Relaxed surfaces of CHf2Br2 (P-3m1)

Miller indices refer to the conventional cell with roughly a = 3.5 Å, c = 9.5 Å. A slab's termination, or an adsorbate's site, needn't be the most stable one. Unless it was free, the lattice is the bulk crystal's, which may come from another functional.

A (0001) slab (4 Br, 2 C and 4 Hf atoms), relaxed in r2SCAN+D4:
10
Lattice="3.4579 0 0 -1.729 2.9946 0 0 0 30.6688" pbc="T T F"
Br 0 1.996 7.5
Hf 1.729 0.998 9.431
C 0 0 10.574
Hf 0 1.996 11.718
Br 1.729 0.998 13.649
Br 0 1.996 17.02
Hf 1.729 0.998 18.951
C 0 0 20.094
Hf 0 1.996 21.238
Br 1.729 0.998 23.169
